Relaxed structures from a DFT study of the etch step (*O)2SiF2 + CH3F(g) → (*O)SiF3 + *OCH3 (CH3F breaking the Si-O back bond) on α-quartz SiO2(0001) with 9.7 geminal silanols per nm²

They can include metastable forms, forms that only their symmetry keeps from distorting, and reference structures, such as a clean host or a free molecule. Many lattices were held, and may come from another functional. Learned potentials proposed many of the starting structures, and made any amorphous part.

A slab (1 C, 3 F, 29 H, 82 O and 35 Si atoms), relaxed in r2SCAN+rVV10 with the first 56 atoms held:
150
Lattice="12.8783 0 0 -6.4392 11.153 0 0 0 25" pbc="T T F"
O 4.898 0.035 6
H 0.004 0.703 6.009
O 0.299 1.628 6
H 8.283 2.296 6.009
O 8.578 3.221 6
H 3.683 3.89 6.009
O 3.978 4.815 6
H -0.916 5.483 6.009
O -0.621 6.408 6
H 7.363 7.076 6.009
O 7.658 8.001 6
H 2.764 8.669 6.009
O 3.058 9.595 6
H -1.836 10.263 6.009
H 6.634 0.006 6.192
H 2.035 1.599 6.192
H 10.314 3.192 6.192
H 5.714 4.786 6.192
H 1.115 6.379 6.192
H -3.484 7.972 6.192
H 4.794 9.565 6.192
O 7.541 0.274 6.441
O 2.942 1.867 6.441
O -1.658 3.46 6.441
O 6.621 5.053 6.441
O 2.022 6.647 6.441
O -2.578 8.24 6.441
O 5.701 9.833 6.441
Si 4.106 0.968 7.098
Si -0.493 2.562 7.098
Si 7.786 4.155 7.098
Si 3.187 5.748 7.098
Si -1.413 7.341 7.098
Si 6.866 8.935 7.098
Si 2.267 10.528 7.098
O 9.677 0.513 7.697
O 5.077 2.107 7.697
O 0.478 3.7 7.697
O 8.757 5.293 7.697
O 4.157 6.887 7.697
O -0.442 8.48 7.697
O -5.042 10.073 7.697
O -0.869 1.538 8.291
O 7.41 3.131 8.291
O 2.81 4.724 8.291
O -1.789 6.317 8.291
O 6.49 7.911 8.291
O 1.891 9.504 8.291
O -2.709 11.097 8.291
Si 10.744 0.739 8.89
Si 6.144 2.333 8.89
Si 1.545 3.926 8.89
Si -3.054 5.519 8.89
Si 5.225 7.113 8.89
Si 0.625 8.706 8.89
Si -3.974 10.299 8.89
O 6.637 0.912 9.471
O 2.035 2.517 9.505
O 10.297 4.102 9.492
O 5.697 5.689 9.475
O 1.087 7.288 9.498
O -3.497 8.882 9.487
O 4.799 10.47 9.462
O 10.05 1.568 10.088
O 5.472 3.16 10.103
O 0.849 4.765 10.088
O 9.143 6.367 10.095
O 4.535 7.942 10.09
O -0.061 9.539 10.091
O -4.65 11.134 10.095
Si 1.736 1.472 10.703
Si 10.009 3.061 10.697
Si 5.428 4.661 10.693
Si 0.811 6.254 10.71
Si -3.772 7.861 10.709
Si 4.488 9.445 10.67
Si -0.103 11.036 10.678
O 4.863 0.11 11.3
O 0.266 1.673 11.333
O 3.017 9.687 11.287
O 8.548 3.28 11.351
O 3.967 4.852 11.357
O -0.625 6.477 11.42
O 7.663 8.112 11.396
O 7.434 0.104 11.844
O -1.737 3.274 11.829
O 6.566 4.918 11.812
O 1.961 6.473 11.827
O -2.631 8.104 11.831
O 5.595 9.674 11.822
O 2.85 1.678 11.867
Si 2.335 10.589 12.443
Si 4.176 0.984 12.466
Si -0.44 2.576 12.477
Si 7.864 4.226 12.473
Si 3.262 5.783 12.476
Si -1.357 7.405 12.532
Si 6.892 9.012 12.502
O 9.807 0.559 12.951
O 5.231 2.059 13.03
O 0.639 3.673 12.967
O 8.951 5.3 12.981
O 4.325 6.875 12.988
O -4.994 10.183 13.032
O -0.313 8.516 13.072
O 3.775 0.037 13.727
O 1.96 9.679 13.726
O -0.845 1.693 13.766
O 7.396 3.381 13.768
O 2.817 4.921 13.776
O -1.831 6.584 13.834
O 6.468 8.144 13.791
Si -3.952 10.381 14.23
Si 10.751 0.824 14.255
Si 6.183 2.453 14.284
Si 1.54 4.054 14.253
Si -3 5.555 14.302
Si 5.243 7.214 14.287
Si 0.713 8.823 14.288
O -2.094 4.294 14.797
F -3.489 9 14.816
O 4.946 10.67 14.922
O 6.963 1.24 15.011
O 2.267 2.789 14.983
O 6.007 5.955 14.952
O 1.4 7.534 14.979
H 6.641 0.318 15.144
H 10.367 3.462 15.11
H 0.971 6.665 15.138
H 4.51 9.827 15.143
H 4.294 3.164 15.249
H -0.351 4.747 15.195
H 5.594 5.1 15.181
H 8.924 1.618 15.279
O 9.886 1.769 15.278
H 1.757 2.029 15.288
O 5.251 3.325 15.315
O 0.611 4.945 15.256
H 8.004 6.19 15.342
H 3.345 7.828 15.296
O 4.296 8.044 15.328
F 1.796 0.046 15.396
O -0.011 9.821 15.364
O 8.956 6.096 15.504
H -0.875 9.635 15.759
F -2.247 10.433 16.804
H 3.71 1.225 17.106
H 5.454 0.818 17.229
C 4.439 0.497 17.465
H 4.32 0.325 18.534

A slab (1 C, 3 F, 29 H, 82 O and 35 Si atoms), relaxed in r2SCAN+rVV10 with the first 56 atoms held:
150
Lattice="12.8783 0 0 -6.4392 11.153 0 0 0 25" pbc="T T F"
O 4.898 0.035 6
H 0.004 0.703 6.009
O 0.299 1.628 6
H 8.283 2.296 6.009
O 8.578 3.221 6
H 3.683 3.89 6.009
O 3.978 4.815 6
H -0.916 5.483 6.009
O -0.621 6.408 6
H 7.363 7.076 6.009
O 7.658 8.001 6
H 2.764 8.669 6.009
O 3.058 9.595 6
H -1.836 10.263 6.009
H 6.634 0.006 6.192
H 2.035 1.599 6.192
H 10.314 3.192 6.192
H 5.714 4.786 6.192
H 1.115 6.379 6.192
H -3.484 7.972 6.192
H 4.794 9.565 6.192
O 7.541 0.274 6.441
O 2.942 1.867 6.441
O -1.658 3.46 6.441
O 6.621 5.053 6.441
O 2.022 6.647 6.441
O -2.578 8.24 6.441
O 5.701 9.833 6.441
Si 4.106 0.968 7.098
Si -0.493 2.562 7.098
Si 7.786 4.155 7.098
Si 3.187 5.748 7.098
Si -1.413 7.341 7.098
Si 6.866 8.935 7.098
Si 2.267 10.528 7.098
O 9.677 0.513 7.697
O 5.077 2.107 7.697
O 0.478 3.7 7.697
O 8.757 5.293 7.697
O 4.157 6.887 7.697
O -0.442 8.48 7.697
O -5.042 10.073 7.697
O -0.869 1.538 8.291
O 7.41 3.131 8.291
O 2.81 4.724 8.291
O -1.789 6.317 8.291
O 6.49 7.911 8.291
O 1.891 9.504 8.291
O -2.709 11.097 8.291
Si 10.744 0.739 8.89
Si 6.144 2.333 8.89
Si 1.545 3.926 8.89
Si -3.054 5.519 8.89
Si 5.225 7.113 8.89
Si 0.625 8.706 8.89
Si -3.974 10.299 8.89
O 6.646 0.912 9.462
O 2.032 2.513 9.495
O 10.299 4.104 9.495
O 5.697 5.689 9.477
O 1.083 7.285 9.494
O -3.502 8.88 9.486
O 4.792 10.472 9.475
O 10.053 1.571 10.088
O 5.472 3.158 10.103
O 0.851 4.762 10.09
O 9.143 6.365 10.095
O 4.536 7.944 10.09
O -0.059 9.539 10.09
O -4.647 11.133 10.098
Si 1.737 1.475 10.699
Si 10.014 3.063 10.701
Si 5.428 4.66 10.694
Si 0.809 6.252 10.707
Si -3.775 7.858 10.708
Si 4.489 9.443 10.683
Si -0.095 11.039 10.671
O 4.87 0.126 11.284
O 0.271 1.673 11.338
O 3.022 9.676 11.314
O 8.555 3.279 11.358
O 3.966 4.853 11.355
O -0.628 6.469 11.415
O 7.661 8.099 11.399
O 7.442 0.108 11.835
O -1.729 3.276 11.831
O 6.566 4.913 11.813
O 1.961 6.477 11.821
O -2.631 8.104 11.828
O 5.605 9.666 11.829
O 2.857 1.697 11.854
Si 4.183 1.001 12.448
Si -0.434 2.576 12.483
Si 7.864 4.223 12.479
Si 3.262 5.789 12.471
Si -1.355 7.404 12.523
Si 6.894 8.991 12.512
Si 2.333 10.595 12.455
O 9.811 0.564 12.953
O 5.236 2.069 13.027
O 0.648 3.667 12.98
O 8.948 5.301 12.986
O 4.327 6.881 12.978
O -0.304 8.514 13.052
O -4.978 10.144 13.053
O 3.77 0.042 13.691
O -0.842 1.693 13.771
O 7.398 3.378 13.775
O 2.818 4.937 13.776
O -1.833 6.597 13.834
O 6.47 8.126 13.8
O 1.941 9.708 13.75
Si -3.956 10.431 14.245
Si 10.752 0.826 14.258
Si 6.186 2.445 14.29
Si 1.551 4.062 14.261
Si -3.004 5.57 14.303
Si 5.235 7.203 14.288
Si 0.704 8.819 14.283
O -2.105 4.31 14.811
O 1.424 7.531 14.945
O 4.943 10.669 14.925
O 6.987 1.222 14.982
O 2.295 2.815 15.003
O 5.99 5.938 14.952
F -3.452 9.126 14.967
H 10.358 3.473 15.112
H 0.991 6.67 15.135
H 4.503 9.828 15.142
H 6.586 0.367 15.236
H -0.344 4.755 15.201
H 5.577 5.082 15.177
H 8.926 1.615 15.282
O 9.888 1.774 15.28
H 1.808 2.029 15.283
H 4.301 3.125 15.273
O 5.255 3.313 15.325
O 0.618 4.95 15.264
H 7.994 6.194 15.338
H 3.334 7.826 15.282
O 4.286 8.034 15.326
F 1.746 0.139 15.352
O -0.08 9.748 15.382
O 8.951 6.144 15.491
H -1.007 9.563 15.572
F 4.384 0.458 16.356
H 3.474 1.878 17.478
C 4.08 0.983 17.621
H 5.019 1.229 18.118
H 3.528 0.225 18.177

A slab (1 C, 3 F, 29 H, 82 O and 35 Si atoms), relaxed in r2SCAN+rVV10 with the first 56 atoms held:
150
Lattice="12.8783 0 0 -6.4392 11.153 0 0 0 25" pbc="T T F"
O 4.898 0.035 6
H 0.004 0.703 6.009
O 0.299 1.628 6
H 8.283 2.296 6.009
O 8.578 3.221 6
H 3.683 3.89 6.009
O 3.978 4.815 6
H -0.916 5.483 6.009
O -0.621 6.408 6
H 7.363 7.076 6.009
O 7.658 8.001 6
H 2.764 8.669 6.009
O 3.058 9.595 6
H -1.836 10.263 6.009
H 6.634 0.006 6.192
H 2.035 1.599 6.192
H 10.314 3.192 6.192
H 5.714 4.786 6.192
H 1.115 6.379 6.192
H -3.484 7.972 6.192
H 4.794 9.565 6.192
O 7.541 0.274 6.441
O 2.942 1.867 6.441
O -1.658 3.46 6.441
O 6.621 5.053 6.441
O 2.022 6.647 6.441
O -2.578 8.24 6.441
O 5.701 9.833 6.441
Si 4.106 0.968 7.098
Si -0.493 2.562 7.098
Si 7.786 4.155 7.098
Si 3.187 5.748 7.098
Si -1.413 7.341 7.098
Si 6.866 8.935 7.098
Si 2.267 10.528 7.098
O 9.677 0.513 7.697
O 5.077 2.107 7.697
O 0.478 3.7 7.697
O 8.757 5.293 7.697
O 4.157 6.887 7.697
O -0.442 8.48 7.697
O -5.042 10.073 7.697
O -0.869 1.538 8.291
O 7.41 3.131 8.291
O 2.81 4.724 8.291
O -1.789 6.317 8.291
O 6.49 7.911 8.291
O 1.891 9.504 8.291
O -2.709 11.097 8.291
Si 10.744 0.739 8.89
Si 6.144 2.333 8.89
Si 1.545 3.926 8.89
Si -3.054 5.519 8.89
Si 5.225 7.113 8.89
Si 0.625 8.706 8.89
Si -3.974 10.299 8.89
O -3.47 8.874 9.439
O 6.565 0.903 9.503
O 10.308 4.096 9.471
O 5.701 5.687 9.455
O 1.093 7.292 9.492
O 4.812 10.47 9.453
O 2.018 2.535 9.583
O 10.057 1.571 10.093
O 5.488 3.174 10.102
O 0.839 4.779 10.076
O 9.167 6.357 10.102
O 4.516 7.938 10.08
O -0.071 9.537 10.095
O -4.637 11.136 10.097
Si 10.039 3.071 10.692
Si 5.452 4.674 10.685
Si 0.819 6.261 10.705
Si -3.737 7.867 10.67
Si 4.483 9.443 10.655
Si -0.131 11.022 10.719
Si 1.752 1.449 10.766
O 7.669 8.097 11.29
O 3.016 9.728 11.257
O 0.288 1.616 11.434
O 8.596 3.321 11.372
O 3.997 4.86 11.363
O -0.603 6.493 11.438
O 4.876 0.047 11.463
O 7.444 0.128 11.836
O -1.686 3.293 11.801
O 6.611 4.977 11.77
O 1.984 6.486 11.803
O -2.596 8.143 11.778
O 5.576 9.628 11.822
O 2.862 1.614 11.951
Si 6.935 8.985 12.412
Si 2.35 10.626 12.422
Si -0.438 2.574 12.518
Si 7.914 4.316 12.452
Si 3.28 5.801 12.462
Si -1.321 7.485 12.504
Si 4.215 1.008 12.579
O 9.8 0.613 12.934
O -4.929 10.147 12.893
O 5.264 2.177 12.974
O 0.662 3.651 13.009
O 8.997 5.395 12.957
O 4.339 6.891 12.978
O -0.242 8.582 13.012
O 6.533 8.121 13.718
O 2.016 9.7 13.7
O -0.942 1.776 13.831
O 7.414 3.519 13.764
O 2.821 4.946 13.759
O -1.814 6.743 13.846
O 3.936 0.24 14.005
C -5.337 10.723 14.134
H 1.459 0.597 14.167
Si 6.215 2.56 14.236
Si 5.277 7.265 14.249
Si 0.791 8.812 14.242
H 6.461 10.741 14.247
Si 10.584 1.003 14.305
Si 1.548 4.106 14.277
Si -3.004 5.732 14.296
O 7.064 1.325 14.864
O -2.118 4.493 14.871
O 1.478 7.501 14.887
O 5.992 6.02 14.99
H -4.947 10.125 14.962
O 2.306 2.899 15.076
H 10.313 3.644 15.104
H 1.026 6.649 15.079
H 4.389 9.968 15.138
H 8.771 1.893 15.227
O 9.723 2.099 15.153
H -0.377 4.831 15.169
H 5.589 5.157 15.201
O 4.361 8.191 15.24
H 6.685 0.545 15.297
H 4.321 3.232 15.263
O 5.283 3.368 15.311
O 0.594 4.996 15.255
H 7.954 6.32 15.29
H 3.418 7.949 15.253
O 4.515 10.929 15.26
O 8.915 6.379 15.415
O 0.067 9.721 15.397
Si -2.645 11.063 15.552
H 1.84 2.37 15.731
F -2.71 9.516 15.8
H -0.355 9.25 16.121
F 2.554 0.546 16.297
F 4.98 0.505 16.404

A slab (1 C, 3 F, 29 H, 82 O and 35 Si atoms), relaxed in r2SCAN+rVV10 with the first 56 atoms held:
150
Lattice="12.8783 0 0 -6.4392 11.153 0 0 0 25" pbc="T T F"
O 4.898 0.035 6
H 0.004 0.703 6.009
O 0.299 1.628 6
H 8.283 2.296 6.009
O 8.578 3.221 6
H 3.683 3.89 6.009
O 3.978 4.815 6
H -0.916 5.483 6.009
O -0.621 6.408 6
H 7.363 7.076 6.009
O 7.658 8.001 6
H 2.764 8.669 6.009
O 3.058 9.595 6
H -1.836 10.263 6.009
H 6.634 0.006 6.192
H 2.035 1.599 6.192
H 10.314 3.192 6.192
H 5.714 4.786 6.192
H 1.115 6.379 6.192
H -3.484 7.972 6.192
H 4.794 9.565 6.192
O 7.541 0.274 6.441
O 2.942 1.867 6.441
O -1.658 3.46 6.441
O 6.621 5.053 6.441
O 2.022 6.647 6.441
O -2.578 8.24 6.441
O 5.701 9.833 6.441
Si 4.106 0.968 7.098
Si -0.493 2.562 7.098
Si 7.786 4.155 7.098
Si 3.187 5.748 7.098
Si -1.413 7.341 7.098
Si 6.866 8.935 7.098
Si 2.267 10.528 7.098
O 9.677 0.513 7.697
O 5.077 2.107 7.697
O 0.478 3.7 7.697
O 8.757 5.293 7.697
O 4.157 6.887 7.697
O -0.442 8.48 7.697
O -5.042 10.073 7.697
O -0.869 1.538 8.291
O 7.41 3.131 8.291
O 2.81 4.724 8.291
O -1.789 6.317 8.291
O 6.49 7.911 8.291
O 1.891 9.504 8.291
O -2.709 11.097 8.291
Si 10.744 0.739 8.89
Si 6.144 2.333 8.89
Si 1.545 3.926 8.89
Si -3.054 5.519 8.89
Si 5.225 7.113 8.89
Si 0.625 8.706 8.89
Si -3.974 10.299 8.89
O -3.47 8.874 9.439
O 6.566 0.904 9.505
O 10.306 4.096 9.472
O 5.7 5.688 9.458
O 1.095 7.293 9.492
O 4.818 10.471 9.451
O 2.018 2.536 9.583
O 10.057 1.571 10.093
O 5.486 3.174 10.101
O 0.84 4.779 10.077
O 9.166 6.357 10.103
O 4.514 7.939 10.078
O -0.072 9.536 10.094
O -4.638 11.137 10.096
Si 10.038 3.071 10.693
Si 5.45 4.673 10.686
Si 0.82 6.262 10.704
Si -3.739 7.867 10.67
Si 4.483 9.444 10.651
Si -0.134 11.021 10.719
Si 1.752 1.45 10.766
O 3.013 9.736 11.241
O 7.666 8.099 11.287
O 0.287 1.619 11.431
O 8.595 3.321 11.374
O 3.995 4.858 11.363
O -0.603 6.496 11.435
O 4.873 0.046 11.461
O 7.439 0.124 11.841
O -1.688 3.294 11.801
O 6.608 4.974 11.772
O 1.984 6.488 11.805
O -2.599 8.143 11.779
O 5.569 9.625 11.824
O 2.86 1.613 11.952
Si 6.932 8.985 12.411
Si 2.349 10.622 12.416
Si -0.439 2.575 12.517
Si 7.911 4.314 12.455
Si 3.28 5.8 12.463
Si -1.322 7.484 12.503
Si 4.213 1.007 12.579
O 9.798 0.607 12.934
O -4.936 10.151 12.889
O 5.264 2.175 12.971
O 0.659 3.652 13.01
O 8.992 5.396 12.961
O 4.342 6.887 12.979
O -0.245 8.582 13.013
O 6.536 8.119 13.717
O 2.025 9.681 13.685
O -0.943 1.772 13.828
O 7.411 3.517 13.767
O 2.817 4.949 13.761
O -1.812 6.737 13.842
O 3.937 0.24 14.006
C -5.336 10.726 14.133
H 1.455 0.601 14.163
Si 6.214 2.554 14.234
Si 5.28 7.261 14.249
Si 0.79 8.814 14.24
Si 10.583 1 14.303
Si 1.543 4.109 14.279
Si -3.001 5.729 14.296
H 6.462 10.737 14.256
O 7.064 1.318 14.86
O -2.117 4.486 14.864
O 1.463 7.511 14.914
O 5.994 6.017 14.994
H -4.936 10.13 14.956
O 2.301 2.906 15.082
H 10.313 3.638 15.098
H 1.014 6.652 15.09
H 4.397 9.968 15.134
H 8.769 1.889 15.222
O 9.721 2.096 15.15
H -0.383 4.837 15.165
H 5.589 5.154 15.199
O 4.366 8.19 15.239
H 6.694 0.518 15.263
H 4.321 3.224 15.267
O 5.282 3.362 15.311
O 0.588 5.005 15.251
H 7.965 6.318 15.304
H 3.423 7.95 15.256
O 4.512 10.929 15.262
O 8.927 6.377 15.422
O 0.064 9.744 15.379
Si -2.648 11.055 15.553
H 1.831 2.361 15.721
F -2.731 9.51 15.792
H -0.238 9.302 16.177
F 2.553 0.548 16.294
F 4.977 0.489 16.411

A slab (1 C, 3 F, 29 H, 82 O and 35 Si atoms), relaxed in r2SCAN+rVV10 with the first 56 atoms held:
150
Lattice="12.8783 0 0 -6.4392 11.153 0 0 0 25" pbc="T T F"
O 4.898 0.035 6
H 0.004 0.703 6.009
O 0.299 1.628 6
H 8.283 2.296 6.009
O 8.578 3.221 6
H 3.683 3.89 6.009
O 3.978 4.815 6
H -0.916 5.483 6.009
O -0.621 6.408 6
H 7.363 7.076 6.009
O 7.658 8.001 6
H 2.764 8.669 6.009
O 3.058 9.595 6
H -1.836 10.263 6.009
H 6.634 0.006 6.192
H 2.035 1.599 6.192
H 10.314 3.192 6.192
H 5.714 4.786 6.192
H 1.115 6.379 6.192
H -3.484 7.972 6.192
H 4.794 9.565 6.192
O 7.541 0.274 6.441
O 2.942 1.867 6.441
O -1.658 3.46 6.441
O 6.621 5.053 6.441
O 2.022 6.647 6.441
O -2.578 8.24 6.441
O 5.701 9.833 6.441
Si 4.106 0.968 7.098
Si -0.493 2.562 7.098
Si 7.786 4.155 7.098
Si 3.187 5.748 7.098
Si -1.413 7.341 7.098
Si 6.866 8.935 7.098
Si 2.267 10.528 7.098
O 9.677 0.513 7.697
O 5.077 2.107 7.697
O 0.478 3.7 7.697
O 8.757 5.293 7.697
O 4.157 6.887 7.697
O -0.442 8.48 7.697
O -5.042 10.073 7.697
O -0.869 1.538 8.291
O 7.41 3.131 8.291
O 2.81 4.724 8.291
O -1.789 6.317 8.291
O 6.49 7.911 8.291
O 1.891 9.504 8.291
O -2.709 11.097 8.291
Si 10.744 0.739 8.89
Si 6.144 2.333 8.89
Si 1.545 3.926 8.89
Si -3.054 5.519 8.89
Si 5.225 7.113 8.89
Si 0.625 8.706 8.89
Si -3.974 10.299 8.89
O -3.462 8.875 9.429
O 6.605 0.91 9.485
O 2.064 2.535 9.542
O 10.318 4.1 9.465
O 5.662 5.682 9.482
O 1.08 7.297 9.534
O 4.815 10.481 9.473
O 10.009 1.562 10.064
O 5.47 3.157 10.102
O 0.814 4.758 10.062
O 9.146 6.378 10.091
O 4.551 7.948 10.096
O -0.068 9.55 10.087
O -4.612 11.136 10.119
Si 1.787 1.476 10.74
Si 9.978 3.059 10.654
Si 5.383 4.651 10.696
Si 0.773 6.229 10.714
Si -3.727 7.888 10.677
Si 4.503 9.45 10.675
Si -0.104 11.037 10.703
O 0.303 1.686 11.347
O 8.508 3.346 11.254
O 7.727 8.231 11.35
O 3.032 9.69 11.289
O 4.902 0.104 11.422
O 3.914 4.789 11.355
O -0.676 6.427 11.402
O 7.475 0.13 11.824
O -1.799 3.222 11.813
O 6.513 4.941 11.82
O -2.581 8.15 11.779
O 5.606 9.674 11.834
O 2.886 1.646 11.931
O 1.895 6.384 11.868
Si -0.467 2.589 12.445
Si 7.878 4.306 12.393
Si 2.369 10.62 12.433
Si 3.174 5.648 12.511
Si -1.343 7.417 12.499
Si 6.858 8.925 12.511
Si 4.236 1.021 12.575
O 9.853 0.586 12.924
O 0.503 3.783 12.914
O 8.957 5.404 12.86
O -0.215 8.469 12.982
O 5.283 2.176 13.054
O 4.197 6.728 13.079
O -5.179 9.966 13.444
O 6.413 7.823 13.577
O 7.528 3.454 13.72
O 1.993 9.731 13.729
O -0.814 1.719 13.764
O 2.741 4.749 13.793
O -1.878 6.687 13.835
O 3.936 0.138 13.92
Si 10.784 0.842 14.239
Si 6.355 2.49 14.236
Si -3.078 5.663 14.239
Si 0.743 8.845 14.233
Si 1.337 4.101 14.26
Si 5.172 7.11 14.308
O 7.186 1.222 14.817
O -2.211 4.391 14.769
O 4.992 10.675 14.874
H 6.819 0.331 15.006
O 1.445 7.621 15.008
Si -4.977 9.847 15.033
O 1.738 2.795 15.12
H 10.272 3.546 15.067
O 0.49 5.179 15.147
O 5.918 5.941 15.125
H -1.099 9.73 15.098
H 4.561 9.827 15.106
C 4.039 0.694 15.239
H 1.109 2.074 15.234
H -0.474 4.997 15.16
H 0.997 6.752 15.155
H 3.335 7.93 15.24
O -0.144 9.818 15.221
H 3.412 1.58 15.338
H 8.964 1.6 15.262
O 9.925 1.773 15.274
H 5.633 5.019 15.287
H 7.865 6.185 15.289
O 4.296 8.104 15.267
F -3.557 9.233 15.343
O 5.578 3.348 15.407
O 8.831 6.275 15.365
H 5.07 0.909 15.509
H 4.673 3.086 15.607
F 1.369 0.136 15.662
F 6.926 8.964 15.886
H -2.741 11.109 15.957

A slab (1 C, 3 F, 29 H, 82 O and 35 Si atoms), relaxed in r2SCAN+rVV10 with the first 56 atoms held:
150
Lattice="12.8783 0 0 -6.4392 11.153 0 0 0 25" pbc="T T F"
O 4.898 0.035 6
H 0.004 0.703 6.009
O 0.299 1.628 6
H 8.283 2.296 6.009
O 8.578 3.222 6
H 3.683 3.89 6.009
O 3.978 4.815 6
H -0.916 5.483 6.009
O -0.621 6.408 6
H 7.363 7.076 6.009
O 7.658 8.001 6
H 2.764 8.669 6.009
O 3.058 9.595 6
H -1.836 10.263 6.009
H 6.634 0.006 6.192
H 2.035 1.599 6.192
H 10.314 3.192 6.192
H 5.714 4.786 6.192
H 1.115 6.379 6.192
H -3.484 7.972 6.192
H 4.794 9.565 6.192
O 7.541 0.274 6.441
O 2.942 1.867 6.441
O -1.658 3.46 6.441
O 6.621 5.054 6.441
O 2.022 6.647 6.441
O -2.578 8.24 6.441
O 5.701 9.833 6.441
Si 4.106 0.968 7.098
Si -0.493 2.562 7.098
Si 7.786 4.155 7.098
Si 3.186 5.748 7.098
Si -1.413 7.342 7.098
Si 6.866 8.935 7.098
Si 2.267 10.528 7.098
O 9.677 0.514 7.697
O 5.077 2.107 7.697
O 0.478 3.7 7.697
O 8.757 5.293 7.697
O 4.157 6.887 7.697
O -0.442 8.48 7.697
O -5.042 10.073 7.697
O -0.869 1.538 8.291
O 7.41 3.131 8.291
O 2.81 4.724 8.291
O -1.789 6.317 8.291
O 6.49 7.911 8.291
O 1.891 9.504 8.291
O -2.709 11.097 8.291
Si 10.744 0.739 8.89
Si 6.144 2.333 8.89
Si 1.545 3.926 8.89
Si -3.054 5.519 8.89
Si 5.224 7.113 8.89
Si 0.625 8.706 8.89
Si -3.974 10.299 8.89
O -3.47 8.874 9.439
O 6.566 0.905 9.507
O 10.306 4.095 9.473
O 5.699 5.688 9.456
O 1.093 7.292 9.493
O 4.819 10.471 9.451
O 2.017 2.537 9.588
O 10.057 1.57 10.094
O 5.485 3.175 10.101
O 0.839 4.78 10.077
O 9.167 6.357 10.102
O 4.515 7.939 10.08
O -0.073 9.537 10.094
O -4.638 11.137 10.096
Si 10.038 3.07 10.693
Si 5.45 4.674 10.685
Si 0.817 6.262 10.705
Si -3.739 7.867 10.67
Si 4.486 9.444 10.652
Si -0.133 11.021 10.72
Si 1.751 1.449 10.769
O 3.017 9.736 11.243
O 7.667 8.096 11.289
O 0.287 1.617 11.436
O 8.594 3.319 11.375
O 3.996 4.861 11.364
O -0.605 6.493 11.437
O 4.874 0.044 11.464
O 7.44 0.122 11.841
O -1.687 3.294 11.8
O 6.61 4.976 11.769
O 1.982 6.488 11.805
O -2.598 8.143 11.777
O 5.574 9.628 11.823
O 2.859 1.609 11.957
Si 6.934 8.985 12.412
Si 2.351 10.62 12.416
Si -0.44 2.576 12.52
Si 7.911 4.315 12.453
Si 3.279 5.804 12.462
Si -1.324 7.483 12.504
Si 4.215 1.005 12.582
O 9.797 0.607 12.937
O -4.928 10.146 12.892
O 5.264 2.177 12.967
O 0.66 3.653 13.01
O 8.995 5.395 12.957
O 4.338 6.894 12.978
O -0.243 8.579 13.01
O 6.534 8.121 13.719
O 2.026 9.675 13.682
O -0.948 1.776 13.831
O 7.408 3.523 13.767
O 2.818 4.954 13.762
O -1.816 6.74 13.845
O 3.951 0.238 14.012
C -5.338 10.731 14.128
H 1.463 0.603 14.157
Si 6.21 2.559 14.232
Si 5.277 7.264 14.249
Si 0.787 8.814 14.239
H 6.459 10.755 14.235
Si 10.578 1.005 14.306
Si 1.543 4.113 14.279
Si -3.004 5.729 14.296
O 7.06 1.325 14.861
O -2.116 4.49 14.867
O 1.458 7.521 14.935
O 5.989 6.018 14.99
H -4.955 10.137 14.96
O 9.715 2.101 15.149
O 2.302 2.911 15.082
H 10.313 3.642 15.101
H 1.011 6.659 15.103
H 4.395 9.973 15.137
H 8.762 1.897 15.219
H -0.384 4.838 15.164
O 0.587 5.009 15.25
H 5.584 5.155 15.197
O 4.363 8.192 15.24
H 6.685 0.522 15.256
H 4.314 3.224 15.263
O 5.276 3.363 15.309
H 7.954 6.316 15.291
H 3.419 7.953 15.254
O 4.504 10.934 15.268
O 8.915 6.367 15.42
O 0.038 9.747 15.361
Si -2.638 11.045 15.557
H 1.834 2.359 15.717
F -2.748 9.502 15.793
H -0.119 9.349 16.222
F 2.564 0.552 16.29
F 4.984 0.471 16.425
